Relaxed structures: Rb2TiF6

In Rb2TiF6, one F atom in 24 was replaced by O, S or Cl. All runs used one cell of 36 atoms, in which the atoms and the lattice relaxed.

Rb2TiF6 (Fm-3m), relaxed in PBEsol:
{"group": "Fm-3m", "cell": {"a": 8.594}, "sites": [["F", "24e", 0, 0, 0.2176], ["Rb", "8c", 0.25, 0.25, 0.25], ["Ti", "4a", 0, 0, 0]]}

O substituting for F in Rb2TiF6 (Fm-3m), 1 in 24, spin-polarized, relaxed in PBEsol:
{"group": "P4mm", "cell": {"a": 8.605, "c": 8.607}, "sites": [["F", "1a", 0, 0, 0.2158], ["F", "1a", 0, 0, 0.781], ["F", "1b", 0.5, 0.5, 0.7799], ["F", "2c", 0, 0.5, 0.2828], ["F", "2c", 0, 0.5, 0.7174], ["F", "4e", 0, 0.2173, 0.9986], ["F", "4e", 0, 0.2825, 0.4999], ["F", "4f", 0.2172, 0.5, 0.5003], ["F", "4f", 0.2818, 0.5, 0.003], ["O", "1b", 0.5, 0.5, 0.2203], ["Rb", "4d", 0.2482, 0.2482, 0.2506], ["Rb", "4d", 0.2507, 0.2507, 0.7489], ["Ti", "1a", 0, 0, 0.998], ["Ti", "1b", 0.5, 0.5, 0.9998], ["Ti", "2c", 0, 0.5, 0.5]]}

S substituting for F in Rb2TiF6 (Fm-3m), 1 in 24, spin-polarized, relaxed in PBEsol:
36
Lattice="8.6381 -0.0019 -0.0047 0.002 -8.6553 -0.0037 0.0048 -0.0037 -9.0828" pbc="T T T"
Ti 8.551 -8.622 -9.079
F 4.368 -6.178 -9.08
F 2.486 -4.329 -9.059
Ti 4.366 -4.308 -9.08
F 4.301 -2.434 -9.083
F 0.028 -1.838 -9.037
F 6.699 -0.06 -9.038
F 8.605 -8.597 -7.206
F 4.424 -4.312 -7.215
Rb 2.2 -2.023 -7.056
Rb 6.421 -6.467 -6.875
Rb 2.099 -6.448 -6.934
Rb 6.561 -2.262 -6.876
F 4.219 -8.615 -6.417
F 8.487 -4.476 -6.423
F 8.462 -2.553 -4.594
F 5.115 -1.683 -4.594
F 5.951 -7.865 -4.54
F 3.452 -6.994 -4.485
F 0.423 -6.206 -4.481
F 6.753 -4.718 -4.526
Ti 8.606 -4.405 -4.539
S 2.362 -4.069 -4.545
F 2.598 -0.866 -4.526
Ti 4.265 -0.022 -4.532
F 8.495 -4.365 -2.653
F 4.283 -0.062 -2.652
Rb 6.428 -6.443 -2.213
Rb 6.502 -2.227 -2.247
Rb 2.088 -6.426 -2.095
Rb 2.147 -2.05 -2.015
F 4.374 -4.314 -1.864
F 8.536 -0.009 -1.865
F 1.794 -8.539 -0.02
F 8.493 -6.755 -0.033
F 6.227 -4.257 -0.021

Cl substituting for F in Rb2TiF6 (Fm-3m), 1 in 24, relaxed in PBEsol:
{"group": "P4mm", "cell": {"a": 8.724, "c": 8.611}, "sites": [["Cl", "1b", 0.5, 0.5, 0.265], ["F", "1a", 0, 0, 0.2125], ["F", "1a", 0, 0, 0.7776], ["F", "1b", 0.5, 0.5, 0.7736], ["F", "2c", 0, 0.5, 0.286], ["F", "2c", 0, 0.5, 0.7203], ["F", "4e", 0, 0.2143, 0.9961], ["F", "4e", 0, 0.2847, 0.5008], ["F", "4f", 0.2136, 0.5, 0.5077], ["F", "4f", 0.2864, 0.5, 0.991], ["Rb", "4d", 0.2404, 0.2404, 0.2505], ["Rb", "4d", 0.2504, 0.2504, 0.7464], ["Ti", "1a", 0, 0, 0.9935], ["Ti", "1b", 0.5, 0.5, 0.9886], ["Ti", "2c", 0, 0.5, 0.5033]]}
